Relaxed structures from a DFT study of interstitial O near the interface of amorphous SiO2 on amorphous InGaZnO4 (model 2)

They can include metastable forms and reference structures, such as a clean host or a free molecule. Learned potentials proposed many of the starting structures, and made any amorphous part.

A periodic cell (Ga20In20O151Si35Zn20), relaxed in r2SCAN:
246
Lattice="11 0 0 0 11 0 0 0 26.7144" pbc="T T T"
O 1.391 7.015 0.032
In 10.963 9.249 0.032
O 3.513 9.169 0.121
O 6.933 1.32 0.191
Zn 8.938 1.181 0.277
O 7.167 3.843 0.453
Zn 10.544 3.545 0.619
O 6.734 6.845 0.69
O 6.901 9.417 0.936
Zn 5.926 0.048 1.14
Ga 2.524 10.605 1.141
O 9.736 10.633 1.051
O 9.855 7.924 1.203
Zn 2.823 7.718 1.298
Zn 0.185 6.575 1.588
Zn 2.255 2.657 1.715
O 8.946 5.007 1.692
O 4.03 6.333 1.734
O 9.443 2.388 1.836
O 1.481 9.198 1.815
O 4.212 0.052 1.851
O 0.933 4.144 1.898
O 1.602 0.922 2.159
In 8.614 9.206 2.312
Zn 10.53 0.817 2.508
In 5.825 6.689 2.612
In 7.839 3.434 2.705
O 9.753 5.729 2.656
O 3.47 3.408 2.946
O 1.464 6.848 3.023
In 2.902 5.352 3.265
O 6.538 2.012 3.407
O 7.52 7.693 3.472
Ga 4.518 10.279 3.533
O 8.922 10.829 3.595
O 6.847 5.142 3.693
Ga 1.583 8.604 3.67
O 3.496 8.771 3.736
O 6.33 10.228 3.748
In 0.048 3.782 3.764
Zn 4.737 2.436 4.007
Ga 8.567 6.121 4.135
O 0.159 1.777 4.241
Zn 1.883 0.9 4.286
O 4.493 6.321 4.438
O 3.822 0.671 4.515
Ga 7.323 0.684 4.489
O 9.148 4.134 4.51
O 0.906 10.062 4.624
O 1.532 4.707 5.108
O 9.746 7.061 5.117
Zn 6.889 8.73 5.122
Zn 10.096 0.183 5.162
Ga 5.742 5.171 5.37
Ga 3.709 7.76 5.484
O 4.529 3.707 5.552
O 1.784 7.819 5.593
O 8.621 1.396 5.662
O 5.027 9.055 5.967
Ga 2.746 3.654 6.148
O 6.674 6.75 6.146
O 6.17 0.985 6.246
O 8.239 9.643 6.165
O 2.37 1.831 6.305
In 0.251 6.361 6.28
O 7.027 4.237 6.445
In 4.284 0.125 6.536
In 9.072 3.26 6.487
Ga 1.083 9.505 6.481
O 10.984 0.006 6.926
O 3.985 6.7 7.043
Zn 7.872 0.385 7.316
Zn 6.189 2.685 7.313
O 9.542 5.243 7.344
O 2.684 9.927 7.281
Ga 0.913 1.49 7.449
Ga 7.741 5.8 7.367
O 10.927 3.024 7.484
Zn 5.589 7.777 7.489
O 10.898 8.371 7.534
Ga 9.056 8.824 7.56
O 2.835 4.132 7.909
O 8.055 2.259 8.169
O 1.088 6.097 8.257
Ga 2.993 5.968 8.381
O 8.2 7.419 8.387
O 4.434 0.631 8.605
Zn 0.021 4.488 8.776
O 8.402 10.114 8.809
Zn 3.355 2.517 8.876
O 5.412 3.059 9.031
O 1.694 1.417 9.116
O 7.175 5.26 9.107
O 5.427 8.748 9.061
In 3.553 9.727 9.183
Ga 0.674 7.841 9.281
O 2.593 7.77 9.568
O 4.167 5.752 9.83
Ga 8.728 6.16 9.83
Ga 8.602 2.691 9.853
Ga 5.65 4.641 9.947
Zn 9.845 10.567 10.041
O 0.517 9.585 10.086
O 9.967 1.501 10.198
O 9.465 4.371 10.235
O 10.343 7.056 10.268
In 7.076 8.941 10.272
In 5.265 1.329 10.462
Ga 0.701 1.986 10.53
O 1.032 3.819 10.817
O 3.684 2.645 10.858
O 7.348 2.14 11.125
Ga 3.702 7.086 11.137
O 3.516 10.608 11.075
O 7.893 7.118 11.192
O 6.113 10.601 11.312
O 8.749 9.728 11.544
Ga 2.728 3.922 11.657
O 5.888 4.726 11.783
In 1.594 10.127 11.769
Zn 10.566 4.668 11.944
O 5.308 7.845 11.871
O 0.928 1.108 12.114
O 2.969 5.691 12.235
In 9.668 7.937 12.265
O 2.721 8.273 12.291
In 7.647 0.381 12.441
Zn 6.919 3.375 12.689
In 4.428 9.627 12.747
In 6.694 6.407 12.771
O 10.782 6.291 12.885
Zn 1.468 7.05 13.171
O 0.321 9.051 13.32
O 2.589 3.42 13.43
O 6.182 1.809 13.484
O 8.08 4.722 13.542
O 10.343 3.447 13.615
O 8.167 7.563 13.843
O 2.457 10.49 13.817
O 8.997 0.701 13.862
In 0.959 2.096 13.902
In 3.479 5.08 14.247
O 5.611 10.445 14.2
O 5.289 6.219 14.417
Si 1.156 9.847 14.499
Si 9.175 4.077 14.578
Si 5.615 0.963 14.754
O 0.185 0.061 15.012
O 2.18 6.498 15.07
Si 9.546 10.956 15.149
O 4.163 1.521 15.229
O 9.002 9.463 15.348
O 8.302 2.996 15.421
Si 8.175 8.089 15.369
O 4.036 8.23 15.634
O 1.645 2.462 15.747
Si 5.311 7.233 15.716
O 9.854 4.986 15.76
O 6.611 8.148 15.815
O 1.45 8.911 15.777
O 6.605 1.113 16.043
Si 3.176 2.405 16.13
O 3.883 3.979 16.136
Si 2.529 7.751 16.051
O 9.201 0.755 16.501
Si 7.993 1.819 16.476
O 8.858 7.206 16.519
O 5.111 6.211 16.962
Si 9.396 5.805 17.083
Si 4.658 4.73 17.407
O 2.547 7.46 17.626
O 3.19 1.943 17.668
O 5.92 3.855 17.814
O 8.24 5.034 17.915
O 7.982 2.381 17.985
O 10.561 6.14 18.157
O 0.749 0.771 18.373
Si 7.395 3.784 18.483
O 3.638 4.808 18.631
Si 2.022 1.755 18.763
O 1.396 3.168 19.238
Si 2.574 7.888 19.183
O 9.85 9.761 19.221
O 2.981 9.431 19.417
Si 10.84 0.04 19.517
Si 10.855 6.528 19.708
O 1.129 7.512 19.776
O 2.877 1.054 19.955
O 3.644 7.019 20.009
O 7.333 3.76 20.087
Si 3.795 5.426 20.128
O 9.911 1.127 20.306
O 9.691 7.416 20.422
O 0.128 5.129 20.502
Si 2.534 10.571 20.489
Si 1.259 3.968 20.638
Si 9.284 8.979 20.574
O 0.937 10.479 20.584
O 5.26 5.21 20.693
O 7.691 9.03 20.927
O 2.658 4.707 21.015
Si 6.523 4.444 21.305
Si 9.365 0.593 21.747
O 7.742 0.526 21.846
O 0.983 2.837 21.763
O 9.8 9.983 21.806
O 3.15 10.411 21.946
O 7.477 5.534 21.984
O 5.629 9.843 22.245
Si 7.22 9.997 22.174
O 5.943 3.324 22.306
O 9.987 1.543 22.893
Si 4.386 10.587 22.945
O 4.844 1.106 23.21
Si 0.42 2.264 23.154
O 9.688 5.054 23.3
Si 8.303 5.913 23.312
O 8.86 7.441 23.282
Si 5.309 2.597 23.577
O 7.795 9.717 23.676
O 1.296 1.201 24.028
O 3.952 3.31 24.166
O 0.459 3.496 24.19
Si 8.857 8.675 24.334
O 3.914 9.925 24.333
Si 10.792 4.926 24.45
O 0.99 6.016 24.351
O 7.427 5.576 24.601
O 6.428 2.651 24.755
O 10.264 9.246 24.808
O 3.214 7.379 24.889
Si 4.016 8.712 25.38
Si 2.121 6.328 25.467
O 5.59 8.364 25.502
Si 1.113 1.305 25.652
Si 3.454 3.45 25.695
O 8.154 8.079 25.706
O 2.85 4.926 25.917
O 10.149 4.942 25.957
O 10.689 1.867 26.18
O 2.3 2.373 26.22
O 1.466 10.852 26.287
Si 6.307 2.744 26.37
In 8.166 5.606 26.48
Si 6.786 8.23 26.551
O 4.708 3.021 26.663

A periodic cell (Ga20In20O151Si35Zn20), relaxed in r2SCAN:
246
Lattice="11 0 0 0 11 0 0 0 26.7144" pbc="T T T"
In 0.162 9.284 -0.002
O 4.758 3.153 0.056
O 3.565 9.09 0.182
Zn 8.906 1.077 0.329
O 6.922 1.37 0.367
Zn 10.57 3.386 0.432
O 7.264 3.921 0.571
O 6.726 6.864 0.696
O 6.936 9.503 0.931
O 9.733 10.468 1.01
Ga 2.608 10.572 1.15
O 9.52 6.236 1.263
Zn 0.479 6.027 1.355
Zn 6.036 0.207 1.619
Zn 2.92 7.806 1.556
O 9.429 2.464 1.717
Zn 2.286 2.651 1.681
O 3.988 6.252 1.738
O 1.387 9.198 1.707
O 0.846 4.097 1.793
O 1.559 0.915 2.042
O 4.192 10.987 1.965
Zn 10.541 0.901 2.472
O 9.203 5.525 2.525
In 8.434 9.506 2.497
In 5.818 6.611 2.581
In 7.945 3.558 2.848
O 1.323 6.681 2.97
O 3.267 3.375 3.113
O 10.124 8.322 3.135
O 6.553 2.085 3.395
In 2.934 5.396 3.371
O 8.926 0.201 3.527
O 6.505 4.934 3.54
O 7.399 7.803 3.457
Ga 1.063 8.51 3.534
O 3.248 8.685 3.527
O 6.374 10.397 3.54
Ga 9.063 6.96 3.74
Ga 4.474 10.105 3.702
In 0.198 3.722 3.796
Zn 4.746 2.47 3.983
Zn 1.932 0.754 4.098
O 0.298 1.736 4.244
O 3.807 0.692 4.481
Ga 7.294 0.8 4.544
O 9.312 3.933 4.481
O 4.425 6.357 4.503
O 0.874 10.064 4.601
Zn 10.13 0.251 5.148
O 1.557 4.706 5.189
Ga 5.798 5.174 5.277
Zn 6.736 8.651 5.291
O 9.428 6.718 5.476
O 1.646 7.759 5.541
Ga 3.612 7.808 5.479
O 4.853 9.258 5.503
O 4.607 3.7 5.627
O 8.629 1.355 5.778
O 8.222 9.63 6.035
O 6.542 6.797 6.082
O 6.138 1.054 6.226
Ga 2.814 3.664 6.197
O 7.201 4.34 6.318
In 0.291 6.297 6.372
Ga 1.081 9.489 6.438
In 4.194 0.277 6.53
O 2.512 1.85 6.51
In 9.137 3.232 6.519
Ga 8.136 6.022 6.745
O 0.009 10.996 6.923
O 3.915 6.915 7.134
O 2.706 9.883 7.214
Zn 6.194 2.877 7.251
Zn 7.764 0.434 7.351
Ga 0.946 1.446 7.489
O 10.975 2.979 7.541
O 9.649 5.154 7.476
O 10.877 8.389 7.511
Ga 9.046 8.915 7.496
O 2.848 4.216 7.929
Zn 5.754 7.074 7.95
O 8.255 7.38 8.114
O 7.974 2.323 8.174
O 1.062 6.118 8.343
Ga 2.936 6.049 8.404
O 4.431 0.601 8.613
O 8.323 10.129 8.757
Zn 3.289 2.541 8.857
Zn 0.019 4.459 8.864
O 5.475 8.704 8.919
O 5.369 3.093 8.995
O 6.785 5.601 8.962
In 3.614 9.658 9.113
O 1.671 1.375 9.183
Ga 0.57 7.853 9.291
Ga 8.531 6.175 9.62
O 2.5 7.845 9.63
Ga 8.495 2.697 9.87
Ga 5.54 4.671 9.942
O 4.056 5.802 9.873
Zn 9.709 10.601 10.055
O 9.875 1.523 10.195
O 9.215 4.414 10.237
O 10.197 7.014 10.176
O 0.314 9.538 10.168
In 6.937 8.996 10.31
In 5.201 1.378 10.434
Ga 0.613 1.974 10.53
O 3.63 2.728 10.829
O 0.891 3.834 10.775
O 3.439 10.555 11.022
O 7.25 2.134 11.137
O 7.792 7.15 11.076
Ga 3.586 7.124 11.182
O 5.994 10.647 11.323
O 8.611 9.758 11.535
Ga 2.602 3.95 11.633
In 1.53 10.124 11.725
O 5.834 4.742 11.768
O 5.225 7.897 11.849
Zn 10.369 4.705 11.902
O 0.857 1.109 12.11
In 9.597 7.946 12.128
O 2.851 5.704 12.241
O 2.646 8.281 12.37
In 7.52 0.387 12.491
Zn 6.87 3.409 12.685
In 6.633 6.441 12.704
O 10.688 6.319 12.828
In 4.332 9.671 12.761
Zn 1.355 7.069 13.212
O 0.247 9.068 13.301
O 2.502 3.422 13.402
O 6.135 1.867 13.519
O 10.281 3.455 13.59
O 8.033 4.74 13.55
O 8.108 7.586 13.761
O 2.393 10.53 13.797
O 8.929 0.702 13.856
In 0.887 2.098 13.9
In 3.398 5.08 14.231
O 5.589 10.489 14.172
O 5.219 6.215 14.366
Si 1.095 9.861 14.467
Si 9.129 4.08 14.575
Si 5.567 0.997 14.765
O 0.125 0.071 15
O 2.113 6.495 15.094
Si 9.485 10.947 15.135
O 4.099 1.525 15.208
Si 8.123 8.076 15.299
O 8.951 9.449 15.323
O 8.269 2.997 15.429
O 3.985 8.24 15.584
O 1.591 2.476 15.744
Si 5.253 7.232 15.659
O 6.557 8.141 15.746
O 1.405 8.926 15.746
O 9.838 4.971 15.758
Si 2.484 7.772 16.038
O 6.542 1.138 16.066
Si 3.122 2.409 16.119
O 3.829 3.982 16.131
O 9.137 0.731 16.496
Si 7.952 1.82 16.481
O 8.785 7.174 16.45
O 5.047 6.226 16.919
Si 9.377 5.818 17.063
Si 4.649 4.733 17.375
O 3.174 1.912 17.644
O 2.533 7.523 17.623
O 5.947 3.885 17.717
O 7.968 2.381 17.993
O 8.267 5.037 17.951
O 10.541 6.222 18.121
O 0.761 0.738 18.417
Si 7.383 3.794 18.467
O 3.702 4.773 18.66
Si 2.034 1.735 18.764
O 1.41 3.161 19.201
Si 2.587 7.895 19.193
O 9.899 9.737 19.295
O 2.997 9.429 19.482
Si 10.878 0.024 19.586
Si 10.855 6.53 19.687
O 1.151 7.483 19.793
O 2.913 1.065 19.956
O 3.681 7.012 19.974
O 7.246 3.762 20.066
Si 3.802 5.42 20.147
O 9.929 1.1 20.367
O 0.092 5.098 20.434
O 9.711 7.397 20.462
Si 2.588 10.595 20.54
Si 1.244 3.964 20.594
Si 9.322 8.959 20.643
O 0.989 10.512 20.668
O 5.207 5.183 20.842
O 2.612 4.741 20.993
O 7.734 9.019 21.028
Si 6.531 4.44 21.343
O 0.993 2.82 21.713
Si 9.426 0.563 21.821
O 7.531 5.544 21.943
O 9.858 9.952 21.875
O 7.809 0.507 21.97
O 3.254 10.485 21.981
Si 7.286 9.979 22.29
O 6.081 3.318 22.411
O 5.698 9.846 22.385
O 10.086 1.5 22.954
Si 4.448 10.621 23.04
Si 0.519 2.243 23.133
O 9.745 5.015 23.24
O 4.932 1.131 23.342
Si 8.358 5.875 23.282
O 8.921 7.401 23.344
Si 5.42 2.622 23.691
O 7.891 9.682 23.784
O 1.453 1.211 23.987
O 4.065 3.377 24.239
O 0.571 3.484 24.155
O 1.02 6.02 24.325
Si 10.852 4.893 24.391
Si 8.93 8.611 24.417
O 3.931 9.938 24.401
O 7.464 5.529 24.556
O 6.504 2.683 24.905
O 3.269 7.39 24.887
O 10.377 9.122 24.859
Si 2.141 6.376 25.447
Si 4.082 8.705 25.428
O 5.67 8.387 25.503
Si 1.249 1.279 25.611
Si 3.522 3.52 25.75
O 8.26 8.047 25.829
O 10.167 4.825 25.872
O 2.831 4.965 25.949
O 10.775 1.718 26.121
O 2.378 2.397 26.226
O 1.645 10.832 26.219
In 8.172 5.606 26.435
Si 6.362 2.804 26.525
Si 6.828 8.277 26.609
O 1.354 7.089 26.688

A periodic cell (Ga20In20O151Si35Zn20, charge +1, net moment 1 μB), relaxed in r2SCAN:
246
Lattice="11 0 0 0 11 0 0 0 26.7144" pbc="T T T"
In 8.249 5.483 0.033
O 1.381 6.86 0.008
In 10.976 9.267 0.013
O 6.872 1.244 0.066
O 3.539 9.036 0.138
Zn 8.858 1.003 0.224
Zn 10.569 3.251 0.524
O 7.146 3.76 0.552
Zn 5.678 0.022 0.822
O 6.801 6.829 0.761
O 6.668 9.389 0.905
O 10.086 7.529 1.07
O 9.575 10.428 1.068
Ga 2.493 10.493 1.125
Zn 2.748 7.586 1.285
Zn 0.297 5.899 1.441
O 9.365 2.278 1.694
Zn 2.262 2.561 1.667
O 4.014 6.235 1.726
O 1.373 9.117 1.738
O 4.136 0.03 1.823
O 0.823 4.023 1.863
O 9.086 5.268 1.996
O 1.515 0.844 2.07
O 9.61 7.849 2.265
Zn 10.469 0.775 2.496
In 8.131 9.523 2.478
In 5.774 6.695 2.614
In 7.936 3.469 2.694
O 1.421 6.719 2.889
O 3.352 3.349 2.963
In 2.957 5.335 3.345
O 6.554 2.128 3.454
O 7.413 7.746 3.488
Ga 4.529 10.237 3.512
O 8.877 0.05 3.605
Ga 1.47 8.481 3.619
O 3.426 8.758 3.646
O 6.863 5.167 3.652
Ga 8.687 6.14 3.686
O 6.362 10.291 3.712
In 0.195 3.684 3.868
Zn 4.725 2.456 3.966
Zn 1.885 0.768 4.181
O 0.201 1.691 4.233
O 9.266 4.13 4.389
O 4.506 6.359 4.442
O 3.815 0.654 4.457
O 0.846 10.001 4.55
Ga 7.271 0.819 4.566
O 9.915 6.927 4.747
O 1.615 4.699 5.101
Zn 10.047 0.184 5.199
Zn 6.883 8.688 5.22
Ga 5.816 5.202 5.317
Ga 3.677 7.809 5.449
O 4.562 3.759 5.494
O 1.746 7.79 5.5
O 8.626 1.456 5.729
O 4.999 9.115 5.874
O 8.302 9.66 6.111
O 6.158 1.025 6.247
Ga 2.82 3.674 6.176
In 0.191 6.395 6.245
O 6.617 6.799 6.19
O 2.456 1.848 6.345
O 7.067 4.278 6.412
Ga 1.073 9.515 6.424
In 4.233 0.204 6.522
In 9.087 3.347 6.453
O 0.027 0.04 6.893
O 3.909 6.796 7.027
O 2.686 9.901 7.223
Zn 6.215 2.751 7.319
O 9.54 5.327 7.261
Zn 7.888 0.472 7.362
Ga 0.933 1.536 7.425
O 10.972 3.098 7.401
Ga 7.733 5.861 7.358
Zn 5.511 7.813 7.498
O 10.876 8.389 7.468
Ga 9.045 8.895 7.586
O 2.861 4.191 7.919
O 8.068 2.35 8.169
O 1.063 6.135 8.226
Ga 2.969 6.036 8.384
O 8.206 7.467 8.381
O 4.408 0.671 8.592
Zn 0.053 4.51 8.773
O 8.385 10.183 8.798
Zn 3.346 2.56 8.885
O 5.409 3.105 9.02
O 5.416 8.829 9.033
O 1.681 1.468 9.104
O 7.186 5.296 9.088
In 3.519 9.77 9.166
Ga 0.659 7.881 9.258
O 2.571 7.803 9.555
O 4.192 5.832 9.803
Ga 8.726 6.208 9.831
Ga 8.599 2.744 9.866
Ga 5.652 4.691 9.937
O 0.507 9.635 10.048
Zn 9.823 10.612 10.066
O 9.967 1.548 10.174
O 9.485 4.421 10.203
O 10.332 7.116 10.255
In 7.024 8.966 10.311
In 5.264 1.371 10.449
Ga 0.699 2.018 10.534
O 1.037 3.855 10.804
O 3.689 2.687 10.857
O 7.344 2.178 11.124
Ga 3.71 7.124 11.142
O 3.495 10.638 11.061
O 7.886 7.15 11.194
O 6.093 10.652 11.314
O 8.722 9.763 11.539
Ga 2.727 3.954 11.666
O 5.896 4.773 11.767
In 1.577 10.152 11.758
Zn 10.572 4.7 11.943
O 5.321 7.906 11.856
O 0.922 1.139 12.114
O 2.992 5.72 12.235
In 9.661 7.975 12.269
O 2.722 8.302 12.285
In 7.619 0.415 12.469
Zn 6.914 3.418 12.687
In 6.694 6.442 12.783
In 4.41 9.681 12.755
O 10.79 6.331 12.865
Zn 1.476 7.079 13.178
O 0.319 9.088 13.31
O 2.574 3.456 13.434
O 6.184 1.861 13.497
O 8.082 4.761 13.534
O 10.34 3.482 13.608
O 8.17 7.602 13.846
O 2.458 10.517 13.809
O 9.005 0.744 13.853
In 0.95 2.126 13.912
O 5.636 10.492 14.187
In 3.475 5.103 14.267
O 5.284 6.251 14.417
Si 1.155 9.879 14.497
Si 9.174 4.116 14.576
Si 5.624 1.006 14.766
O 0.185 0.095 15.008
O 2.183 6.531 15.079
Si 9.542 0.004 15.151
O 4.162 1.54 15.231
O 8.984 9.516 15.346
O 8.299 3.045 15.427
Si 8.181 8.128 15.375
O 4.04 8.263 15.641
O 9.86 5.03 15.748
Si 5.31 7.258 15.724
O 1.65 2.488 15.754
O 6.617 8.163 15.827
O 1.451 8.941 15.771
O 6.609 1.163 16.058
Si 3.179 2.42 16.143
Si 2.533 7.786 16.062
O 3.893 3.993 16.154
O 9.207 0.809 16.501
Si 7.997 1.874 16.493
O 8.893 7.258 16.518
O 5.097 6.234 16.965
Si 9.413 5.847 17.076
Si 4.661 4.753 17.427
O 2.549 7.506 17.64
O 3.199 1.943 17.676
O 5.93 3.901 17.858
O 8.246 5.09 17.907
O 7.994 2.439 18.004
O 10.585 6.154 18.151
O 0.778 0.75 18.4
Si 7.415 3.848 18.507
O 3.641 4.821 18.652
Si 2.044 1.746 18.781
Si 2.582 7.898 19.208
O 9.903 9.729 19.238
O 1.406 3.155 19.254
Si 10.869 0.025 19.544
O 2.986 9.437 19.473
Si 10.869 6.517 19.708
O 1.141 7.501 19.801
O 2.908 1.062 19.977
O 3.658 7.025 20.023
O 7.382 3.867 20.118
Si 3.796 5.431 20.152
O 9.902 1.095 20.312
O 9.697 7.383 20.436
O 0.12 5.114 20.501
Si 2.558 10.59 20.536
Si 1.259 3.966 20.644
Si 9.305 8.948 20.574
O 0.959 10.515 20.647
O 5.247 5.204 20.753
O 7.709 8.989 20.925
O 2.649 4.715 21.031
Si 6.502 4.421 21.356
Si 9.361 0.551 21.748
O 0.971 2.849 21.783
O 9.806 9.944 21.817
O 7.74 0.478 21.859
O 3.189 10.453 21.993
O 5.909 3.2 22.237
O 7.359 5.456 22.227
Si 7.235 9.942 22.176
O 5.646 9.761 22.262
O 9.989 1.49 22.901
Si 4.432 10.523 22.992
Si 0.422 2.207 23.141
O 4.969 0.998 23.36
O 9.605 4.931 23.437
O 8.85 7.36 23.4
Si 8.258 5.848 23.5
Si 5.34 2.543 23.572
O 7.817 9.672 23.684
O 1.337 1.128 23.965
O 3.94 3.209 24.128
O 0.431 3.381 24.253
O 0.952 5.91 24.335
Si 8.864 8.646 24.38
O 3.946 9.829 24.364
Si 10.773 4.815 24.514
O 6.454 2.773 24.743
O 10.306 9.193 24.81
O 7.488 5.609 24.876
O 3.181 7.294 24.851
Si 2.11 6.227 25.422
Si 4.02 8.586 25.377
O 5.585 8.172 25.47
Si 1.147 1.179 25.581
Si 3.445 3.357 25.652
O 8.202 8.203 25.828
O 2.841 4.827 25.874
O 10.684 1.616 26.128
O 10.225 4.823 26.077
O 2.284 2.282 26.195
O 1.537 10.734 26.211
Si 6.302 2.733 26.357
Si 6.762 8.158 26.549
O 4.69 2.943 26.64

A periodic cell (Ga20In20O151Si35Zn20, charge +1, net moment 1 μB), relaxed in r2SCAN:
246
Lattice="11 0 0 0 11 0 0 0 26.7144" pbc="T T T"
In 8.242 5.488 0.033
O 1.377 6.87 0.008
In 10.972 9.272 0.014
O 6.865 1.248 0.065
O 3.536 9.043 0.14
Zn 8.852 1.008 0.225
Zn 10.562 3.257 0.524
O 7.141 3.763 0.549
Zn 5.672 0.025 0.822
O 6.791 6.833 0.759
O 6.664 9.394 0.905
O 10.08 7.533 1.069
O 9.57 10.433 1.069
Ga 2.488 10.5 1.126
Zn 2.744 7.594 1.286
Zn 0.292 5.906 1.44
O 9.36 2.283 1.695
Zn 2.255 2.567 1.668
O 4.007 6.24 1.726
O 1.367 9.123 1.738
O 4.131 0.036 1.824
O 0.817 4.029 1.863
O 9.077 5.273 1.996
O 1.509 0.849 2.072
O 9.602 7.853 2.265
Zn 10.463 0.779 2.496
In 8.125 9.527 2.479
In 5.767 6.698 2.614
In 7.929 3.474 2.693
O 1.412 6.724 2.891
O 3.345 3.354 2.965
In 2.949 5.34 3.345
O 6.547 2.132 3.454
O 7.406 7.75 3.488
Ga 4.522 10.242 3.513
O 8.871 0.055 3.606
Ga 1.464 8.486 3.62
O 3.42 8.763 3.645
O 6.855 5.171 3.653
Ga 8.68 6.143 3.688
O 6.356 10.295 3.713
In 0.187 3.689 3.867
Zn 4.718 2.461 3.967
Zn 1.879 0.775 4.184
O 0.194 1.696 4.234
O 9.259 4.136 4.389
O 4.499 6.363 4.442
O 3.809 0.659 4.458
Ga 7.265 0.824 4.566
O 0.839 10.006 4.551
O 9.904 6.932 4.751
O 1.607 4.704 5.102
Zn 10.041 0.19 5.199
Zn 6.876 8.691 5.22
Ga 5.808 5.206 5.317
O 4.555 3.763 5.496
O 1.739 7.795 5.5
Ga 3.67 7.813 5.45
O 8.62 1.46 5.729
O 4.992 9.119 5.874
O 8.294 9.664 6.112
O 6.151 1.03 6.247
Ga 2.812 3.677 6.176
In 0.184 6.399 6.246
O 6.609 6.803 6.19
O 2.447 1.851 6.344
O 7.06 4.282 6.413
Ga 1.066 9.52 6.425
In 4.227 0.207 6.522
In 9.08 3.351 6.454
O 0.019 0.044 6.894
O 3.902 6.799 7.027
O 2.679 9.905 7.223
Zn 6.208 2.755 7.319
O 9.533 5.33 7.264
Zn 7.881 0.476 7.363
Ga 0.926 1.54 7.426
O 10.965 3.102 7.402
Ga 7.726 5.865 7.358
Zn 5.504 7.817 7.499
O 10.868 8.393 7.469
Ga 9.038 8.899 7.586
O 2.853 4.194 7.919
O 8.06 2.354 8.169
O 1.056 6.139 8.226
Ga 2.962 6.039 8.384
O 8.199 7.471 8.381
O 4.401 0.675 8.592
Zn 0.045 4.514 8.774
O 8.377 10.187 8.799
Zn 3.339 2.564 8.886
O 5.402 3.109 9.02
O 5.408 8.832 9.034
O 1.674 1.471 9.104
O 7.179 5.3 9.088
In 3.511 9.774 9.167
Ga 0.651 7.885 9.258
O 2.564 7.807 9.555
O 4.185 5.836 9.803
Ga 8.719 6.212 9.831
Ga 8.592 2.748 9.866
Ga 5.645 4.695 9.937
O 0.499 9.638 10.049
Zn 9.816 10.616 10.067
O 9.96 1.552 10.173
O 9.478 4.425 10.204
O 10.325 7.119 10.255
In 7.017 8.969 10.311
In 5.257 1.375 10.449
Ga 0.692 2.021 10.534
O 1.03 3.858 10.804
O 3.682 2.69 10.858
O 7.337 2.181 11.125
Ga 3.703 7.127 11.142
O 3.487 10.642 11.061
O 7.878 7.154 11.194
O 6.085 10.656 11.315
O 8.714 9.767 11.539
Ga 2.72 3.957 11.666
O 5.889 4.776 11.767
In 1.57 10.155 11.759
Zn 10.565 4.703 11.943
O 5.313 7.91 11.857
O 0.913 1.142 12.114
O 2.984 5.723 12.234
In 9.654 7.979 12.269
O 2.715 8.306 12.285
In 7.611 0.418 12.47
Zn 6.908 3.422 12.687
In 6.687 6.446 12.783
In 4.402 9.684 12.755
O 10.782 6.334 12.865
Zn 1.468 7.082 13.177
O 0.312 9.092 13.31
O 2.567 3.459 13.434
O 6.176 1.866 13.497
O 8.075 4.765 13.534
O 10.333 3.487 13.609
O 8.163 7.606 13.846
O 2.45 10.521 13.809
O 8.997 0.748 13.853
In 0.942 2.13 13.912
O 5.628 10.497 14.187
In 3.468 5.106 14.266
O 5.277 6.255 14.417
Si 1.147 9.882 14.497
Si 9.166 4.121 14.576
Si 5.616 1.01 14.767
O 0.178 0.099 15.008
O 2.175 6.535 15.077
Si 9.535 0.008 15.15
O 4.154 1.545 15.232
O 8.977 9.52 15.346
O 8.292 3.049 15.428
Si 8.173 8.132 15.375
O 4.032 8.266 15.64
O 9.852 5.035 15.748
Si 5.303 7.262 15.724
O 1.643 2.491 15.754
O 6.609 8.168 15.826
O 1.443 8.945 15.771
O 6.602 1.167 16.058
Si 3.171 2.425 16.144
Si 2.525 7.79 16.061
O 3.884 3.998 16.154
O 9.2 0.814 16.501
Si 7.99 1.878 16.493
O 8.883 7.262 16.519
O 5.091 6.238 16.965
Si 9.404 5.852 17.077
Si 4.654 4.757 17.427
O 2.541 7.508 17.638
O 3.191 1.948 17.677
O 5.923 3.904 17.856
O 8.238 5.094 17.907
O 7.987 2.443 18.004
O 10.576 6.159 18.152
O 0.769 0.758 18.401
Si 7.407 3.851 18.506
O 3.636 4.826 18.654
Si 2.036 1.753 18.783
Si 2.574 7.904 19.205
O 9.893 9.737 19.24
O 1.4 3.162 19.256
Si 10.861 0.032 19.545
O 2.977 9.444 19.466
Si 10.862 6.524 19.709
O 1.134 7.508 19.799
O 2.899 1.068 19.979
O 3.651 7.032 20.022
O 7.372 3.871 20.118
Si 3.79 5.439 20.153
O 9.896 1.103 20.316
O 9.69 7.391 20.437
O 0.115 5.122 20.503
Si 2.551 10.593 20.533
Si 1.254 3.974 20.646
Si 9.297 8.955 20.576
O 0.951 10.519 20.646
O 5.241 5.216 20.754
O 7.702 8.996 20.929
O 2.644 4.723 21.032
Si 6.495 4.428 21.355
Si 9.356 0.558 21.752
O 0.966 2.858 21.786
O 9.8 9.951 21.819
O 7.735 0.485 21.864
O 3.183 10.45 21.989
O 5.899 3.209 22.237
O 7.357 5.46 22.225
Si 7.23 9.949 22.18
O 5.641 9.768 22.267
O 9.984 1.498 22.904
Si 4.423 10.528 22.991
Si 0.418 2.215 23.144
O 4.954 1.006 23.354
O 9.602 4.938 23.437
O 8.844 7.365 23.4
Si 8.253 5.852 23.499
Si 5.329 2.55 23.571
O 7.811 9.677 23.688
O 1.332 1.135 23.966
O 3.932 3.218 24.13
O 0.427 3.387 24.256
O 0.948 5.917 24.336
Si 8.859 8.65 24.381
O 3.937 9.837 24.364
Si 10.768 4.822 24.516
O 6.445 2.774 24.742
O 10.3 9.196 24.812
O 7.483 5.612 24.874
O 3.178 7.3 24.852
Si 2.105 6.234 25.424
Si 4.015 8.594 25.378
O 5.581 8.183 25.468
Si 1.141 1.185 25.583
Si 3.438 3.364 25.655
O 8.197 8.204 25.829
O 2.834 4.835 25.878
O 10.678 1.621 26.129
O 10.22 4.83 26.079
O 2.278 2.289 26.198
O 1.532 10.74 26.213
Si 6.296 2.737 26.356
Si 6.757 8.163 26.549
O 4.685 2.949 26.641
